Relaxed point defects in Ba4Ta2O9 (P63/m)

Each is one defect in a periodic cell, named by the atoms that it adds and removes. Nearby atoms may have rearranged, and its site needn't be the most stable one. Unless it was free, the lattice is the bulk crystal's, which may come from another functional.

La in place of one Ba atom (Ba23LaO54Ta12, charge -1), loosely relaxed in r2SCAN:
90
Lattice="9.1427 5.2785 0 0 10.557 0 0 0 16.5266" pbc="T T T"
O 1.445 1.193 1.607
O 7.375 5.929 1.614
O 0.276 8.714 1.626
O 3.433 3.363 1.709
O 1.178 5.912 1.702
O 4.505 6.595 1.706
O 6.531 8.71 1.79
O 4.281 11.115 1.798
O 7.465 11.844 1.807
Ba 3.009 8.792 2.024
Ba 0.019 3.514 2.06
Ba 6.09 3.544 2.053
Ta 6.128 7.034 2.569
Ta 3.024 12.293 2.573
Ta 9.114 12.347 2.582
O 1.823 2.738 4.016
O 5.851 5.501 4.016
O 1.437 7.613 4.016
Ba 3.042 5.287 4.11
Ba 9.13 5.279 4.149
O 7.572 7.545 4.081
O 4.934 8.027 4.069
Ba 6.084 10.559 4.051
O 2.735 10.791 4.083
O 8.863 10.82 4.072
O 4.472 12.838 4.067
O 7.947 13.344 4.095
Ta 3.022 1.762 5.567
Ta 6.109 7.031 5.565
Ta 9.126 12.342 5.572
Ba 6.057 3.514 6.025
Ba 3.061 8.792 6.01
Ba 9.142 8.83 6.022
O 1.386 1.301 6.403
O 3.376 3.44 6.378
O 7.327 5.839 6.393
O 1.263 5.917 6.379
O 4.477 6.508 6.379
O 0.414 8.711 6.397
O 4.25 11.183 6.445
O 6.488 8.657 6.452
O 7.535 11.853 6.465
Ba 3.031 5.332 8.327
Ba 0.034 10.541 8.319
Ba 6.054 10.53 8.339
O 1.59 3.954 10.032
O 4.891 4.666 10.064
O 8.697 7.143 10.095
O 1.788 9.933 10.127
O 7.885 9.943 10.134
O 5.734 12.419 10.138
O 7.731 14.535 10.105
O 2.683 7.114 10.212
O 4.652 9.386 10.218
Ba 6.024 7.081 10.543
Ba 3.055 12.245 10.528
Ba 0.035 7.048 10.552
Ta 0 3.498 10.947
Ta 6.103 3.53 10.968
Ta 3.027 8.791 11.164
Ba 0.01 10.561 12.349
O 1.18 2.501 12.417
O 6.414 5.039 12.441
Ba 6.065 10.556 12.421
O 4.668 3.022 12.475
O 0.28 5.003 12.462
Ba 3.061 5.259 12.468
O 4.374 7.718 12.495
O 7.713 8.232 12.502
O 1.355 8.285 12.484
O 3.204 10.494 12.517
O 7.279 13.092 12.518
Ta 3.025 8.759 13.799
Ta 0.042 3.481 13.936
Ta 6.109 3.553 13.953
Ba 0.013 7.061 14.423
Ba 6.084 7.109 14.416
Ba 3.046 12.203 14.456
O 1.685 3.941 14.742
O 2.62 7.068 14.672
O 4.623 9.378 14.746
O 4.896 4.758 14.755
O 8.875 7.101 14.9
O 7.988 9.9 14.857
O 5.685 12.516 14.872
O 7.698 14.628 14.946
O 1.739 9.826 15.048
La 0.05 10.526 16.43
Ba 3.043 5.299 16.467
Ba 6.083 10.538 16.488

La in place of one Ba atom (Ba23LaO54Ta12, charge -3), relaxed in r2SCAN:
90
Lattice="9.1427 5.2785 0 0 10.557 0 0 0 16.5266" pbc="T T T"
La 0.059 10.46 0.006
Ba 6.096 10.552 0.013
O 0.253 8.692 1.539
O 1.444 1.186 1.615
O 7.405 5.908 1.646
O 3.455 3.319 1.669
O 4.545 6.561 1.684
O 6.548 8.665 1.747
O 4.26 11.077 1.793
O 7.455 11.81 1.812
O 1.322 5.913 1.868
Ba 2.954 8.732 2.039
Ba 0.024 3.565 2.101
Ba 6.149 14.063 2.064
Ta 6.142 7.022 2.585
Ta 3.033 12.274 2.58
Ta 9.117 12.302 2.734
O 1.841 2.741 4.024
O 5.835 5.503 4.044
O 1.56 7.804 4.02
O 8.771 10.602 4.043
Ba 3.074 5.287 4.101
O 7.569 7.519 4.099
O 4.954 8.018 4.058
Ba 6.075 10.554 4.068
O 2.743 10.805 4.096
O 4.47 12.839 4.067
O 7.826 13.454 4.054
Ba 9.136 15.802 4.148
Ta 9.139 12.315 5.379
Ta 3.026 1.773 5.575
Ta 6.101 7.023 5.576
Ba 2.973 8.772 5.999
Ba 9.123 8.884 6.003
Ba 6.143 14.024 6.026
O 1.342 5.913 6.249
O 1.393 1.325 6.428
O 3.419 3.428 6.412
O 7.302 5.842 6.438
O 4.466 6.54 6.406
O 0.329 8.704 6.398
O 7.517 11.774 6.375
O 6.484 8.643 6.48
O 4.235 11.175 6.462
Ba 2.991 5.345 8.26
Ba 0.034 10.514 8.266
Ba 6.089 10.565 8.27
O 1.591 3.967 10.05
O 4.882 4.688 10.053
O 8.695 7.155 10.104
O 1.773 9.938 10.132
O 7.892 9.962 10.126
O 5.72 12.443 10.114
O 7.723 14.554 10.108
O 2.68 7.126 10.195
O 4.68 9.415 10.263
Ba 0.044 7.074 10.538
Ba 6.016 7.093 10.523
Ba 3.043 12.242 10.514
Ta 6.089 3.546 10.955
Ta 9.135 8.791 10.954
Ta 3.041 8.807 11.161
Ba 0.01 0.008 12.367
O 1.166 2.51 12.43
O 6.404 5.053 12.438
Ba 6.081 10.585 12.432
O 4.658 3.031 12.458
O 0.271 5.018 12.461
Ba 3.041 5.267 12.466
O 4.359 7.667 12.49
O 1.368 8.279 12.492
O 7.692 8.253 12.504
O 3.178 10.531 12.514
O 7.274 13.101 12.503
Ta 3.042 8.774 13.804
Ta 6.105 3.561 13.947
Ta 0.024 3.479 13.951
Ba 6.069 7.093 14.438
Ba 0.027 7.092 14.472
Ba 3.042 12.206 14.484
O 1.674 3.942 14.747
O 2.634 7.082 14.698
O 4.672 9.395 14.684
O 4.872 4.743 14.753
O 5.695 12.506 14.846
O 8.836 7.116 14.901
O 7.993 9.934 14.855
O 7.687 14.648 14.917
O 1.744 9.853 15.028
Ba 3.012 5.297 16.519

La in place of one Ba atom (Ba23LaO54Ta12, charge -2, atomic moments summing to 0.8 μB), loosely relaxed in r2SCAN:
90
Lattice="9.1427 5.2785 0 0 10.557 0 0 0 16.5266" pbc="T T T"
Ba 3.019 5.284 0.015
La 0.039 10.482 0.044
Ba 6.1 10.56 0.042
O 1.434 1.192 1.612
O 7.393 5.914 1.602
O 0.259 8.711 1.552
O 3.446 3.322 1.671
O 4.54 6.568 1.677
O 1.312 5.931 1.835
O 6.542 8.675 1.754
O 4.253 11.083 1.785
O 7.466 11.821 1.809
Ba 0.025 3.577 2.099
Ba 2.97 8.737 2.056
Ba 6.135 14.063 2.076
Ta 6.142 7.021 2.575
Ta 3.025 12.275 2.582
Ta 9.12 12.317 2.736
O 1.837 2.731 4.024
O 5.846 5.506 4.027
O 1.57 7.778 4.022
O 8.797 10.612 4.04
Ba 3.068 5.282 4.099
O 7.569 7.517 4.083
O 4.946 8.01 4.055
Ba 0.001 10.534 4.148
Ba 6.076 10.547 4.074
O 2.746 10.8 4.096
O 4.463 12.836 4.065
O 7.825 13.462 4.057
Ta 9.141 12.319 5.388
Ta 3.028 1.763 5.577
Ta 6.102 7.027 5.568
Ba 2.988 8.766 5.993
Ba 9.133 8.877 5.99
Ba 6.131 14.036 6.009
O 1.331 5.915 6.279
O 1.396 1.319 6.434
O 3.413 3.42 6.412
O 7.307 5.851 6.436
O 4.477 6.526 6.407
O 0.346 8.698 6.406
O 7.519 11.779 6.375
O 6.477 8.653 6.461
O 4.238 11.172 6.471
Ba 3 5.316 8.224
Ba 0.014 10.524 8.236
Ba 6.106 10.573 8.24
O 1.593 3.979 10.068
O 4.867 4.676 10.075
O 8.699 7.144 10.114
O 1.788 9.948 10.133
O 7.876 9.944 10.144
O 5.735 12.43 10.13
O 7.726 14.558 10.119
O 2.686 7.149 10.164
O 4.653 9.384 10.215
Ba 0.015 7.052 10.535
Ba 6.035 7.079 10.529
Ba 3.057 12.275 10.52
Ta 6.092 3.541 10.957
Ta 9.136 8.783 10.958
Ta 3.028 8.812 11.081
O 1.169 2.501 12.438
O 6.391 5.057 12.442
Ba 9.134 5.288 12.391
Ba 6.09 10.568 12.439
O 4.66 3.015 12.466
O 0.262 5.012 12.466
Ba 3.044 5.271 12.464
O 4.306 7.737 12.49
O 7.691 8.233 12.513
O 1.435 8.273 12.478
O 3.22 10.465 12.513
O 7.29 13.107 12.508
Ta 3.023 8.792 13.862
Ta 0.017 3.474 13.957
Ta 6.113 3.559 13.952
Ba 0.007 7.071 14.479
Ba 6.075 7.08 14.459
Ba 3.053 12.242 14.485
O 1.668 3.955 14.741
O 4.868 4.734 14.748
O 2.642 7.118 14.724
O 4.641 9.355 14.737
O 7.97 9.928 14.838
O 5.711 12.495 14.837
O 8.831 7.111 14.911
O 7.701 14.658 14.908
O 1.748 9.873 14.977

F in place of one O atom (Ba24FO53Ta12, charge -1), loosely relaxed in r2SCAN:
90
Lattice="9.1427 5.2785 0 0 10.557 0 0 0 16.5266" pbc="T T T"
Ba 0.02 0.045 0.025
Ba 6.059 10.596 0.032
O 3.503 3.334 1.714
O 0.411 8.641 1.729
O 6.476 8.635 1.741
O 1.234 5.845 1.784
O 7.354 5.851 1.842
O 4.506 6.472 1.81
O 7.53 11.825 1.788
O 1.445 1.278 1.854
O 4.264 11.083 1.91
Ba 3.063 8.722 2.011
Ba 9.137 8.78 2.202
Ba 6.127 14.068 2.22
Ta 0.017 7.026 2.637
Ta 3.079 1.815 2.702
Ta 6.111 7.024 2.667
F 2.632 10.382 3.935
O 1.908 2.749 4.122
Ba 3.065 5.313 4.104
Ba 9.104 5.275 4.122
O 1.436 7.548 4.118
O 7.559 7.596 4.124
O 4.909 8.011 4.132
Ba 6.102 10.541 4.131
O 8.869 10.778 4.136
O 4.507 12.761 4.138
O 7.953 13.307 4.105
O 5.869 5.524 4.186
Ta 9.111 12.3 5.621
Ta 6.096 7.09 5.662
Ta 3.102 1.87 5.88
Ba 0.034 3.502 6.066
Ba 6.16 3.582 6.104
O 3.556 3.744 6.111
Ba 2.969 8.766 6.069
O 1.398 1.105 6.17
O 4.311 11.01 6.19
O 1.211 5.909 6.507
O 7.35 5.95 6.517
O 0.306 8.684 6.468
O 6.548 8.74 6.463
O 7.492 11.821 6.462
O 4.508 6.666 6.583
Ba 0.139 0.103 8.234
Ba 3.06 5.112 8.226
Ba 5.947 10.634 8.227
O 7.873 9.976 10.048
O 7.751 14.589 10.045
O 4.892 4.686 10.068
O 2.671 7.148 10.061
O 8.743 7.183 10.073
O 4.666 9.288 10.094
O 1.792 9.951 10.14
O 1.604 4.095 10.164
O 5.77 12.42 10.15
Ba 3.052 1.797 10.449
Ba 0.008 7.041 10.415
Ba 6.088 7.05 10.414
Ta 6.139 3.548 10.922
Ta 3.047 8.785 10.938
Ta 9.107 8.835 10.927
Ba 0.014 0.007 12.378
O 1.136 2.541 12.424
O 4.66 3.045 12.418
O 0.226 5.081 12.431
O 6.413 5.073 12.403
Ba 3.025 5.294 12.374
O 4.219 7.781 12.435
O 1.592 8.261 12.436
O 7.653 8.314 12.417
O 3.342 10.305 12.44
Ba 6.101 10.598 12.375
O 7.307 13.117 12.434
Ta 6.102 3.55 13.903
Ta 3.046 8.805 13.923
Ta 9.118 8.824 13.908
Ba 3.042 1.783 14.287
Ba 6.098 7.057 14.345
Ba 9.128 12.338 14.372
O 1.614 4.006 14.744
O 4.875 4.732 14.732
O 2.62 7.185 14.817
O 8.721 7.184 14.767
O 4.664 9.256 14.799
O 1.839 9.996 14.769
O 7.905 9.987 14.787
O 5.679 12.471 14.763
O 7.714 14.58 14.784
Ba 3.052 5.251 16.515

F in place of one O atom (Ba24FO53Ta12, atomic moments summing to 0.4 μB), loosely relaxed in r2SCAN:
90
Lattice="9.1427 5.2785 0 0 10.557 0 0 0 16.5266" pbc="T T T"
Ba 6.07 10.581 0.003
O 3.596 3.266 1.531
O 1.445 1.283 1.788
O 1.259 5.845 1.828
O 4.501 6.464 1.826
O 0.372 8.643 1.782
O 6.473 8.643 1.772
O 7.533 11.789 1.82
O 7.372 5.875 1.852
O 4.244 10.999 1.864
Ba 3.036 8.688 2.08
Ba 9.122 8.776 2.188
Ba 6.177 14.089 2.184
Ta 3.108 1.799 2.542
Ta 0.013 7.004 2.665
Ta 6.103 7.023 2.671
O 1.97 2.706 4.048
F 2.677 10.543 4.032
Ba 9.091 5.268 4.128
O 1.459 7.561 4.145
O 4.9 7.999 4.142
Ba 6.117 10.518 4.119
O 4.471 12.728 4.054
O 7.959 13.287 4.149
Ba 3.071 5.324 4.168
O 5.865 5.491 4.18
O 7.548 7.586 4.154
O 8.887 10.763 4.157
Ta 0 7.02 5.645
Ta 3.084 1.851 5.672
Ta 6.092 7.049 5.661
Ba 3.016 8.77 6.122
Ba 9.121 8.798 6.107
Ba 6.18 14.101 6.13
O 1.374 1.196 6.178
O 4.323 11.068 6.181
O 3.527 3.581 6.256
O 1.252 5.873 6.481
O 7.337 5.903 6.515
O 4.472 6.584 6.519
O 0.358 8.669 6.504
O 6.497 8.692 6.501
O 7.533 11.803 6.497
Ba 5.956 10.622 8.248
Ba 0.133 0.097 8.253
Ba 3.048 5.19 8.285
O 7.882 9.983 10.02
O 7.728 14.599 10.012
O 1.61 4.065 10.13
O 4.878 4.709 10.065
O 2.646 7.155 10.055
O 8.739 7.19 10.053
O 4.651 9.283 10.073
O 1.782 9.954 10.142
O 5.739 12.446 10.101
Ba 6.096 7.058 10.426
Ba 9.13 12.339 10.418
Ba 3.046 1.783 10.508
Ta 6.126 3.557 10.903
Ta 3.04 8.787 10.938
Ta 9.106 8.84 10.911
Ba 0.009 0.015 12.381
O 1.141 2.546 12.416
O 4.655 3.041 12.406
O 0.23 5.078 12.403
O 6.404 5.072 12.39
Ba 3.024 5.297 12.378
O 4.209 7.789 12.422
O 1.588 8.275 12.436
O 7.659 8.309 12.398
O 3.34 10.319 12.431
Ba 6.096 10.596 12.384
O 7.296 13.118 12.399
Ta 6.099 3.548 13.885
Ta 3.043 8.822 13.918
Ta 9.121 8.82 13.893
Ba 3.046 1.805 14.325
Ba 6.099 7.057 14.319
Ba 9.126 12.329 14.334
O 1.606 4.034 14.73
O 4.874 4.724 14.724
O 5.698 12.462 14.741
O 2.607 7.207 14.813
O 8.728 7.187 14.765
O 4.675 9.259 14.774
O 1.849 10.022 14.765
O 7.895 9.985 14.753
O 7.72 14.576 14.753
Ba 0.011 0.015 16.523
Ba 3.047 5.288 16.493
